Relaxed crystal structures

LaNi5Zn7 (Imm2), relaxed in r2SCAN:
{"group": "Imm2", "cell": {"a": 4.965, "b": 8.571, "c": 8.485}, "sites": [["La", "2a", 0, 0, 0], ["Ni", "2b", 0, 0.5, 0.2851], ["Ni", "8e", 0.2486, 0.2508, 0.765], ["Zn", "2a", 0, 0, 0.3548], ["Zn", "2a", 0, 0, 0.6599], ["Zn", "2b", 0, 0.5, 0.7474], ["Zn", "4d", 0, 0.2772, 0.5116], ["Zn", "4d", 0, 0.3514, 0.0265]]}

Ni7Zn6Ge2 (Fd-3m), relaxed in r2SCAN:
{"group": "Fd-3m", "origin": 2, "cell": {"a": 11.364}, "sites": [["Ni", "8a", 0.125, 0.125, 0.125], ["Ni", "48f", 0.3754, 0.125, 0.125], ["Zn", "16c", 0, 0, 0], ["Zn", "32e", 0.2511, 0.2511, 0.2511], ["Ge", "16d", 0.5, 0.5, 0.5]]}

LaNi9Si2 (I41/amd), relaxed in r2SCAN:
{"group": "I4_1/amd", "origin": 2, "cell": {"a": 9.772, "c": 6.185}, "sites": [["La", "4a", 0, 0.75, 0.125], ["Ni", "4b", 0, 0.25, 0.375], ["Ni", "32i", 0.1254, 0.0462, 0.1901], ["Si", "8d", 0, 0, 0.5]]}
